Relaxed point defects in Ba7H12F2 (P-6)

Each is one defect in a periodic cell, named by the atoms that it adds and removes. Nearby atoms may have rearranged, and its site needn't be the most stable one. Unless it was free, the lattice is the bulk crystal's, which may come from another functional.

La in place of one Ba atom (Ba20F6H36La, charge -2, atomic moments summing to 0.3 μB), relaxed in r2SCAN:
63
Lattice="5.2535 -9.0993 0 -5.2535 -9.0993 0 0 0 -11.9967" pbc="T T T"
H -0.339 -15.626 -11.959
H -2.926 -10.031 -11.954
Ba 5.216 -9.053 -11.969
F 1.246 -12.51 -11.911
H 3.185 -10.486 -11.931
H 0.852 -8.689 -11.863
Ba 2.259 -6.387 -11.925
H -2.803 -6.102 -11.934
Ba -1.134 -3.928 -11.871
La -1.501 -8.114 -11.832
Ba 0.909 -14.459 -9.989
Ba 1.538 -10.354 -9.958
H -0.984 -9.485 -9.953
H 3.41 -8.203 -9.953
H -3.485 -8.067 -10.02
H -1.785 -14.14 -9.932
Ba -2.613 -11.675 -9.944
H 0.023 -1.956 -9.948
H 2.725 -12.662 -9.69
H -0.274 -15.641 -7.96
H 3.179 -10.583 -7.915
H -2.951 -10.101 -7.918
Ba 5.233 -9.084 -7.942
H 1.046 -8.683 -7.938
Ba -1.48 -7.905 -7.892
Ba 2.336 -6.407 -7.925
H -2.795 -5.676 -7.85
Ba -0.859 -3.86 -7.853
H 1.729 -3.841 -7.845
F 0.005 -12.076 -7.272
F 0.013 -6.085 -6.472
Ba 0.764 -14.352 -5.945
H -1.84 -14.201 -5.933
H 2.699 -12.637 -5.899
Ba -2.313 -11.628 -5.943
Ba 1.562 -10.303 -5.927
H -0.879 -9.457 -5.862
H 3.466 -8.194 -5.938
H -3.62 -7.966 -5.933
H 0.13 -1.924 -5.949
H -2.952 -10.114 -3.953
Ba 2.422 -6.44 -3.968
H -2.782 -5.61 -4
H 1.791 -3.829 -4.011
Ba -0.825 -3.734 -4.011
Ba 0.005 -18.16 -3.938
H -0.201 -15.639 -3.916
H 3.165 -10.505 -3.916
H 1.025 -8.686 -3.914
Ba -1.517 -7.886 -3.909
F -0.041 -12.089 -3.414
F 0.045 -5.987 -3.368
H 2.849 -12.708 -2.087
Ba -2.411 -11.614 -1.97
H 0.106 -1.928 -1.988
Ba 0.819 -14.338 -1.91
H -1.859 -14.189 -1.923
Ba 1.53 -10.404 -1.888
H 3.409 -8.191 -1.947
H -3.477 -7.996 -1.875
H -0.942 -9.343 -1.804
F -0.263 -6.316 -0.745
H 1.548 -3.811 -0.043

La in place of one Ba atom (Ba20F6H36La, charge +1), loosely relaxed in HSE06:
63
Lattice="5.2535 -9.0993 0 -5.2535 -9.0993 0 0 0 -11.9967" pbc="T T T"
H 3.201 -10.651 -11.975
Ba -5.244 -9.112 -11.966
H 1.038 -8.666 -11.988
Ba -1.478 -7.932 -11.965
Ba 2.318 -6.392 -11.984
Ba -0.846 -3.89 -11.986
H -2.863 -10.219 -11.827
H 1.811 -3.751 -11.797
F -0.349 -12.067 -11.507
Ba 0.703 -14.356 -9.998
H -1.961 -14.076 -9.994
H 2.743 -12.689 -9.995
La -2.286 -11.679 -9.996
Ba 1.492 -10.373 -9.996
H -1.044 -9.59 -9.994
H 3.435 -8.161 -9.996
H -3.567 -7.962 -9.996
F -0.01 -6.108 -10.036
H 0.375 -2.078 -9.996
F -0.36 -12.061 -8.454
H -2.868 -10.218 -8.163
H 1.806 -3.753 -8.196
H -0.32 -15.648 -7.989
H 3.199 -10.649 -8.016
Ba -5.245 -9.11 -8.025
H 1.034 -8.661 -8.006
Ba -1.482 -7.933 -8.025
Ba 2.319 -6.391 -8.008
H -2.785 -5.684 -7.996
Ba -0.849 -3.886 -8.006
F 0.068 -5.966 -6.211
Ba 0.786 -14.462 -5.963
H -1.827 -14.215 -6.009
H 2.7 -12.682 -6.012
Ba -2.349 -11.671 -6.019
Ba 1.632 -10.288 -5.973
H -0.871 -9.507 -6.015
H 3.442 -8.195 -5.992
H -3.526 -8.036 -6.01
H 0.147 -2.053 -6.009
H -0.286 -15.699 -3.996
F 0.006 -12.155 -3.97
H 3.23 -10.634 -3.997
H -2.882 -10.133 -3.997
Ba -5.236 -9.125 -3.999
H 1.067 -8.601 -3.996
Ba -1.471 -8.005 -3.994
Ba 2.393 -6.389 -3.995
H -2.712 -5.754 -3.997
Ba -0.886 -3.86 -3.996
H 1.706 -3.861 -3.998
Ba 0.786 -14.459 -2.032
H -1.828 -14.214 -1.98
H 2.704 -12.684 -1.978
Ba -2.347 -11.671 -1.981
Ba 1.633 -10.292 -2.024
H -0.868 -9.507 -1.973
H 3.446 -8.197 -2.003
H -3.526 -8.038 -1.984
H 0.149 -2.053 -1.987
F 0.07 -5.964 -1.812
H -0.32 -15.649 -0.005
H -2.788 -5.685 0

La in place of one Ba atom (Ba20F6H36La, atomic moments summing to 0.2 μB), relaxed in HSE06:
63
Lattice="5.2535 -9.0993 0 -5.2535 -9.0993 0 0 0 -11.9967" pbc="T T T"
H 3.226 -10.629 -11.995
H -2.831 -10.249 -11.834
H 1.82 -3.753 -11.793
F -0.233 -12.101 -10.922
Ba 0.72 -14.393 -10.053
H 2.734 -12.699 -10.054
Ba 1.518 -10.349 -10.055
H -1.963 -14.075 -10.003
La -2.311 -11.668 -9.953
H -1.024 -9.581 -10.007
H 3.467 -8.14 -10.048
H -3.564 -7.988 -10.039
H 0.336 -2.061 -10.034
F -0.023 -6.085 -9.875
H -2.918 -10.175 -8.214
H 1.749 -3.762 -8.24
H -0.346 -15.663 -8.075
F -0.526 -12.016 -8.118
H 3.212 -10.647 -8.118
Ba 5.25 -9.098 -8.094
H 1.042 -8.641 -8.109
Ba -1.47 -7.897 -8.086
Ba 2.285 -6.388 -8.072
H -2.798 -5.688 -8.087
Ba -0.86 -3.91 -8.108
F -0.001 -6.015 -6.452
H 2.666 -12.668 -6.159
Ba 0.773 -14.482 -6.111
H -1.858 -14.225 -6.084
Ba -2.402 -11.662 -6.136
Ba 1.611 -10.254 -6.13
H -0.891 -9.489 -6.094
H 3.468 -8.161 -6.062
H -3.543 -8.061 -6.081
H 0.083 -2.027 -6.09
H -0.249 -15.692 -4.091
H 3.208 -10.591 -4.129
H -2.904 -10.155 -4.074
Ba -5.23 -9.12 -4.06
H 1.065 -8.55 -4.091
Ba -1.489 -8.063 -4.075
Ba 2.464 -6.385 -4.067
H -2.659 -5.769 -4.117
H 1.627 -3.92 -4.058
Ba -0.955 -3.793 -4.14
Ba 0.824 -14.485 -2.069
H 2.849 -12.734 -2.077
Ba 1.669 -10.28 -2.068
H 3.55 -8.119 -2.052
H -1.897 -14.264 -2.035
Ba -2.373 -11.66 -2.019
H -0.862 -9.423 -2.039
H -3.491 -8.152 -2.026
H 0.037 -2.018 -2.043
F 0.061 -12.147 -1.641
F 0.041 -6.058 -1.464
H -0.29 -15.668 -0.039
Ba -5.205 -9.117 -0.014
H 1.075 -8.651 -0.002
Ba -1.448 -7.934 -0.02
Ba 2.349 -6.393 -0.023
H -2.763 -5.707 -0.013
Ba -0.846 -3.888 -0.04

La in place of one Ba atom (Ba20F6H36La, charge -1), relaxed in HSE06:
63
Lattice="5.2535 -9.0993 0 -5.2535 -9.0993 0 0 0 -11.9967" pbc="T T T"
H -2.883 -10.185 -11.933
H 1.775 -3.766 -11.916
F -0.303 -12.086 -11.128
F -0.054 -6.131 -10.252
Ba 0.71 -14.374 -10.079
H -2.003 -14.055 -10.075
H 2.756 -12.697 -10.145
La -2.381 -11.667 -10.09
Ba 1.502 -10.358 -10.108
H -1.066 -9.616 -10.084
H 3.463 -8.127 -10.098
H -3.58 -8.003 -10.098
H 0.316 -2.052 -10.103
H -2.914 -10.211 -8.273
H 1.74 -3.747 -8.29
H 3.214 -10.634 -8.175
H 1.052 -8.59 -8.156
H -0.333 -15.659 -8.099
Ba 5.236 -9.091 -8.125
Ba -1.487 -8.024 -8.149
Ba 2.355 -6.317 -8.083
H -2.733 -5.752 -8.117
Ba -0.913 -3.857 -8.137
F 0.13 -5.868 -6.153
Ba 0.758 -14.369 -6.13
H -1.89 -14.242 -6.076
H 2.79 -12.693 -6.144
Ba -2.335 -11.663 -6.116
Ba 1.562 -10.335 -6.146
H -0.909 -9.408 -6.111
H 3.463 -8.155 -6.103
H -3.53 -8.09 -6.134
H 0.084 -2.014 -6.142
F 0.007 -12.112 -4.947
H 3.231 -10.634 -4.166
Ba -0.876 -3.841 -4.172
H -0.31 -15.67 -4.15
H -2.898 -10.096 -4.088
Ba -5.25 -9.101 -4.137
H 1.036 -8.588 -4.12
Ba -1.491 -7.982 -4.113
Ba 2.376 -6.39 -4.121
H -2.698 -5.728 -4.127
H 1.693 -3.874 -4.044
Ba 0.778 -14.497 -2.121
H -1.941 -14.26 -2.081
H 2.835 -12.744 -2.141
Ba -2.39 -11.626 -2.065
Ba 1.682 -10.286 -2.123
H -0.869 -9.389 -2.082
H -3.524 -8.121 -2.067
H 3.536 -8.12 -2.105
H 0.033 -1.995 -2.087
F 0.041 -12.138 -1.932
F 0.038 -6.036 -1.752
Ba 0.003 -18.191 -0.069
H -0.347 -15.647 -0.075
H 1.055 -8.658 -0.078
Ba -1.454 -7.907 -0.066
Ba 2.297 -6.392 -0.076
H -2.789 -5.704 -0.094
Ba -0.857 -3.914 -0.12
H 3.23 -10.653 -0.049

La in place of one Ba atom (Ba20F6H36La, charge -2, atomic moments summing to 0.9 μB), relaxed in HSE06:
63
Lattice="5.2535 -9.0993 0 -5.2535 -9.0993 0 0 0 -11.9967" pbc="T T T"
H 3.141 -10.507 -11.988
H -2.687 -5.73 -11.992
H -3.004 -10.222 -11.93
Ba -1.518 -8.099 -11.913
Ba 0.666 -14.27 -10.06
H -2 -13.98 -10.023
H 2.609 -12.523 -9.99
La -2.875 -11.723 -10.001
Ba 1.41 -10.081 -10.035
H -1.268 -9.874 -10.005
H 3.433 -8.067 -10.019
H -3.678 -7.933 -10.015
F 0.291 -7.43 -10.015
H 0.027 -1.881 -10.012
H -3.025 -10.201 -8.097
Ba -1.503 -8.104 -8.095
H -0.363 -15.559 -8.044
H 3.122 -10.522 -8.03
Ba 5.189 -9.012 -8.026
Ba 2.251 -6.356 -8.017
H -2.719 -5.739 -8.043
H 1.661 -3.802 -8.002
Ba -0.949 -3.721 -7.955
H 1.043 -8.689 -7.774
F 0.127 -12.168 -6.905
Ba 0.789 -14.447 -5.979
H -1.858 -14.266 -5.989
Ba -2.296 -11.689 -6.041
H -0.892 -9.432 -5.976
H 3.503 -8.156 -5.979
H -3.542 -8.064 -6.027
H 0.064 -1.966 -6.002
H 2.78 -12.741 -5.906
Ba 1.611 -10.349 -5.913
F 0.168 -5.838 -5.93
H -0.287 -15.682 -3.999
H 3.29 -10.66 -3.994
H -2.844 -10.117 -3.98
Ba -5.211 -9.124 -3.995
H 1.037 -8.625 -4.002
Ba -1.459 -7.942 -3.984
Ba 2.357 -6.403 -4.01
H -2.7 -5.726 -4.015
Ba -0.753 -3.905 -4.016
H 1.832 -3.823 -3.986
F 0.036 -12.144 -3.705
F 0.178 -5.918 -2.197
H 2.829 -12.742 -2.106
Ba 1.579 -10.406 -2.08
Ba 0.8 -14.369 -2.045
H -1.852 -14.286 -2.006
Ba -2.207 -11.721 -1.953
H -0.894 -9.446 -2.004
H 3.471 -8.189 -2.045
H -3.54 -8.017 -1.992
H 0.108 -1.978 -2.009
F 0.297 -12.212 -0.654
H 1.024 -8.695 -0.259
H -0.377 -15.572 -0.027
Ba 5.203 -9.012 -0.026
Ba 2.239 -6.382 -0.018
H 1.658 -3.81 -0.014
Ba -0.959 -3.692 -0.046

La in place of one Ba atom (Ba20F6H36La, charge -3), relaxed in HSE06:
63
Lattice="5.2535 -9.0993 0 -5.2535 -9.0993 0 0 0 -11.9967" pbc="T T T"
H -0.428 -15.507 -11.986
F 1.211 -12.304 -11.965
H 3.229 -10.359 -11.995
Ba 2.218 -6.322 -11.982
H -3.082 -10.199 -11.903
H -1.113 -10.086 -10.305
H -1.883 -13.913 -10.16
Ba 0.864 -14.255 -10.098
Ba 1.511 -10.132 -10.103
H 3.467 -8.069 -10.054
H -3.587 -7.978 -10.069
F 0.355 -7.574 -10.113
La -2.847 -11.755 -10.033
H 0.092 -1.897 -9.999
H 2.765 -12.497 -9.844
H -0.342 -15.573 -8.19
H -2.986 -10.181 -8.238
Ba -1.413 -8.149 -8.216
Ba 2.349 -6.325 -8.154
Ba -0.027 -18.09 -8.067
H 3.184 -10.481 -8.079
H 1.631 -3.787 -8.095
H -2.631 -5.782 -8.043
Ba -0.942 -3.692 -7.964
H 1.113 -8.613 -7.827
Ba 0.715 -14.442 -6.111
H -1.978 -14.253 -6.08
Ba -2.377 -11.619 -6.104
H -0.895 -9.393 -6.064
H -3.55 -8.068 -6.093
H 0.042 -1.926 -6.055
H 2.708 -12.744 -6.016
Ba 1.593 -10.339 -6.04
H 3.541 -8.118 -6.019
F 0.018 -6.01 -5.728
F -0.026 -12.151 -5.288
H 3.239 -10.639 -4.061
H -2.928 -10.05 -4.063
Ba 5.23 -9.067 -4.062
Ba -1.437 -7.891 -4.073
Ba 2.297 -6.395 -4.053
H -2.828 -5.728 -4.058
Ba -0.867 -3.931 -4.093
H 1.701 -3.814 -4.063
H -0.329 -15.614 -4.035
H 1.072 -8.676 -4.039
F -0.121 -12.117 -2.591
F 0.025 -6.068 -2.478
H 2.803 -12.787 -2.217
H -0.938 -9.443 -2.058
H 3.527 -8.144 -2.093
Ba 0.745 -14.385 -1.997
H -2.014 -14.225 -2.002
Ba -2.501 -11.607 -2.039
Ba 1.635 -10.393 -2.048
H -3.563 -8.068 -2.022
H -0.045 -1.919 -2.046
H 1.04 -8.647 -0.336
H -2.652 -5.813 -0.086
Ba -0.047 -18.029 -0.038
Ba -1.478 -8.099 -0.016
H 1.59 -3.753 -0.02
Ba -1.167 -3.635 -0.022

One Ba vacancy (Ba20F6H36), relaxed in r2SCAN:
62
Lattice="-5.2535 9.0994 0 10.507 0 0 0 0 -11.9967" pbc="T T T"
H 2.432 3.309 -11.96
Ba 4.355 5.071 -11.958
H 6.984 5.268 -11.954
H -1.838 8.812 -11.965
Ba 0.064 0.03 -11.93
H 6.333 0.327 -11.859
H -0.414 2.518 -11.937
Ba 7.517 2.596 -11.945
H 3.309 7.471 -11.93
F -0.039 6.103 -11.499
H -2.246 9.043 -11.368
H 8.701 0.85 -10
Ba 0.77 3.779 -9.968
H -1.898 3.881 -9.982
H 2.826 5.447 -9.961
H 5.564 7.075 -10.038
Ba 1.611 7.726 -9.97
Ba -2.229 6.374 -9.93
H 1.565 1.064 -9.837
F 5.396 3.253 -9.578
F -0.079 6.177 -8.254
H 6.168 0.376 -8.122
H -2.7 8.159 -8.117
Ba 3.761 1.37 -7.959
Ba 7.549 2.666 -7.962
H 7.095 5.282 -7.965
H 3.218 7.568 -7.973
Ba -5.214 9.091 -7.963
H -0.306 2.541 -7.946
H 2.457 3.53 -7.936
Ba 4.475 5.239 -7.944
F 5.296 3.125 -6.208
H 8.618 0.884 -5.983
H 1.704 1.124 -5.972
H -1.873 3.997 -6.004
H 2.748 5.517 -5.987
Ba -2.258 6.611 -6.003
H 5.442 7.074 -5.991
Ba 1.53 7.861 -5.967
Ba 0.748 3.832 -5.944
H -0.886 8.921 -5.919
F -0.03 6.084 -4.527
H 7.008 5.268 -4.076
H -0.328 2.512 -3.988
Ba 7.573 2.699 -4.019
H 2.501 3.361 -3.957
Ba 4.386 5.203 -4.006
H 3.167 7.526 -3.953
Ba 5.211 9.068 -4.016
H 6.316 0.423 -3.889
H -2.94 8.046 -3.946
Ba 3.779 1.108 -3.678
F 5.414 3.228 -2.425
H 1.462 0.975 -2.073
Ba -2.464 6.407 -2.054
H -1.828 3.938 -1.97
H 2.672 5.446 -1.958
H -0.888 8.329 -1.966
H 8.68 0.884 -1.899
Ba 0.792 3.603 -1.942
H 5.434 7.026 -1.908
Ba 1.619 7.865 -1.894

One H vacancy (Ba21F6H35, charge +1), loosely relaxed in r2SCAN:
62
Lattice="5.2535 -9.0993 0 -5.2535 -9.0993 0 0 0 -11.9967" pbc="T T T"
F -0.031 -6.089 -10.269
H -1.843 -14.315 -10.126
H 3.489 -8.126 -10.113
H -3.652 -7.912 -10.057
H 2.783 -12.698 -9.97
Ba -2.298 -11.713 -10.02
Ba 1.555 -10.372 -9.993
H -0.908 -9.47 -9.988
H 0.151 -2.041 -10.002
Ba 0.766 -14.297 -9.936
F 0.067 -12.243 -8.257
Ba 0.01 -18.163 -8.009
H -0.292 -15.621 -7.992
H 3.225 -10.594 -8.014
H -2.884 -10.102 -8.021
H 1.066 -8.617 -8.025
Ba -1.459 -7.915 -7.987
Ba 2.392 -6.4 -8.004
H -2.746 -5.657 -8.003
H 1.726 -3.885 -8.019
Ba -0.866 -3.828 -7.978
Ba 0.779 -14.357 -6
H -1.836 -14.195 -5.998
H 2.733 -12.631 -5.999
Ba -2.369 -11.647 -6.003
Ba 1.637 -10.276 -5.999
H -0.859 -9.515 -6
H 3.439 -8.163 -6
H -3.534 -7.958 -5.999
F -0.009 -6.066 -6.005
H 0.15 -2.016 -5.998
Ba 0.008 -18.162 -3.989
H -0.29 -15.621 -4.005
H 3.224 -10.593 -3.983
H -2.883 -10.104 -3.978
H 1.065 -8.616 -3.973
Ba -1.461 -7.918 -4.012
Ba 2.398 -6.404 -3.992
H -2.743 -5.657 -3.997
H 1.728 -3.885 -3.98
Ba -0.868 -3.825 -4.019
F 0.066 -12.247 -3.753
Ba 0.767 -14.288 -2.059
H 2.787 -12.697 -2.028
Ba -2.291 -11.714 -1.974
Ba 1.552 -10.378 -2.002
H -0.908 -9.469 -2.013
H 0.152 -2.042 -1.998
H -1.842 -14.318 -1.872
H 3.486 -8.127 -1.885
H -3.65 -7.911 -1.943
F -0.03 -6.09 -1.727
F 0.055 -12.262 -0.014
H 3.185 -10.684 0
H -2.883 -10.139 -0.002
H 0.983 -8.753 0
Ba -1.512 -7.915 -0.003
Ba 2.082 -6.424 -0.001
H -2.954 -5.713 0
Ba -0.901 -3.937 -0.001
H 1.679 -3.837 -0.001
Ba -0.003 -0.111 -0.003

One H vacancy (Ba21F6H35, charge -1), loosely relaxed in r2SCAN:
62
Lattice="5.2535 -9.0993 0 -5.2535 -9.0993 0 0 0 -11.9967" pbc="T T T"
H 1.066 -8.661 -11.975
Ba 0.777 -14.534 -9.997
H -1.839 -14.199 -10.007
H 2.685 -12.737 -10.005
Ba -2.423 -11.578 -9.995
Ba 1.64 -10.341 -9.993
H -0.81 -9.555 -10.001
H 3.413 -8.186 -10.003
H 0.057 -2.087 -10.003
F 0.064 -5.996 -9.932
H -0.347 -15.65 -7.957
H 3.201 -10.678 -7.993
H 1.069 -8.668 -8.018
Ba -1.465 -7.942 -7.996
Ba 2.322 -6.391 -8.012
H -2.754 -5.689 -7.953
Ba -0.864 -3.892 -7.993
H 1.726 -3.846 -7.989
Ba 0.004 -0.016 -7.954
H -2.875 -10.116 -7.939
F 0.012 -12.11 -7.42
H -1.905 -14.263 -5.998
Ba 0.734 -14.329 -5.975
H 2.79 -12.705 -5.99
Ba -2.265 -11.679 -5.964
Ba 1.551 -10.379 -5.983
H -0.881 -9.431 -5.969
H 3.382 -8.183 -5.991
H -3.565 -7.952 -5.976
H 0.15 -2.058 -5.989
F 0.007 -5.984 -5.877
H -0.341 -15.643 -3.996
F -0.011 -12.167 -4.021
H 3.213 -10.654 -3.997
H -2.887 -10.078 -3.997
Ba 5.242 -9.096 -4
H 1.021 -8.667 -3.997
Ba -1.475 -7.877 -4.008
Ba 2.288 -6.417 -4.007
H -2.78 -5.648 -3.999
Ba -0.824 -3.889 -4.01
H 1.757 -3.857 -4.003
F 0.031 -5.971 -2.155
H -1.892 -14.262 -2.007
Ba 0.745 -14.345 -2.016
H 2.785 -12.702 -2.018
Ba -2.28 -11.684 -2.026
Ba 1.554 -10.372 -2.006
H -0.888 -9.442 -2.036
H 3.383 -8.178 -2.007
H -3.563 -7.953 -2.021
H 0.143 -2.06 -2.009
F 0.006 -12.112 -0.601
H -2.881 -10.123 -0.064
H -0.346 -15.652 -0.047
H 3.194 -10.679 -0.003
Ba -1.472 -7.958 -0.016
Ba 2.333 -6.394 -0.01
H -2.736 -5.693 -0.048
Ba -0.868 -3.878 -0.027
H 1.718 -3.858 -0.01
Ba 0.002 -0.018 -0.045

One H vacancy (Ba21F6H35, atomic moments summing to 0.2 μB), loosely relaxed in r2SCAN:
62
Lattice="5.2535 -9.0993 0 -5.2535 -9.0993 0 0 0 -11.9967" pbc="T T T"
H -0.319 -15.635 -11.978
H -2.771 -5.691 -11.955
Ba -0.884 -3.866 -11.995
H 1.695 -3.847 -11.992
Ba 0.734 -14.358 -9.998
H -1.862 -14.151 -10.002
H 2.695 -12.654 -10.003
Ba -2.408 -11.598 -10
Ba 1.642 -10.283 -9.995
H -0.855 -9.481 -10.009
H 3.42 -8.182 -10.004
H 0.105 -2.009 -10.003
F 0.055 -6.046 -9.837
H -0.323 -15.639 -8.021
H 3.201 -10.658 -7.988
H -2.885 -10.058 -7.989
H 1.088 -8.664 -7.98
Ba 2.332 -6.385 -7.984
H -2.791 -5.689 -8.032
Ba -0.88 -3.876 -7.99
H 1.709 -3.829 -7.999
Ba 5.228 -9.098 -7.932
Ba -1.417 -7.888 -7.947
F 0.009 -12.171 -7.629
Ba 0.735 -14.361 -5.989
H -1.899 -14.264 -5.993
H 2.791 -12.74 -5.997
Ba -2.276 -11.682 -6.001
Ba 1.552 -10.419 -5.987
H -0.878 -9.454 -5.991
H 3.417 -8.211 -5.99
H -3.557 -7.958 -5.993
F -0.037 -6.097 -5.999
H 0.146 -2.057 -5.997
F 0.018 -12.138 -4.075
H -0.331 -15.66 -3.998
H 3.216 -10.686 -4
H -2.878 -10.108 -4.002
Ba 5.248 -9.105 -4.003
H 1.029 -8.688 -4.002
Ba -1.478 -7.913 -4.01
Ba 2.332 -6.457 -4.005
H -2.767 -5.674 -3.998
Ba -0.85 -3.899 -4.005
H 1.743 -3.895 -4.001
Ba 0.744 -14.367 -2.025
H -1.889 -14.267 -2.009
H 2.788 -12.728 -2.005
Ba -2.291 -11.687 -2.02
Ba 1.556 -10.402 -2.037
H -0.887 -9.463 -2.025
H 3.417 -8.201 -1.997
H -3.552 -7.963 -1.999
F -0.032 -6.097 -1.996
H 0.137 -2.058 -1.994
F 0.011 -12.162 -0.467
Ba 5.231 -9.099 -0.057
Ba -1.426 -7.894 -0.059
H 3.196 -10.651 -0.016
H -2.887 -10.068 -0.021
H 1.078 -8.65 -0.016
Ba 2.339 -6.383 -0.004
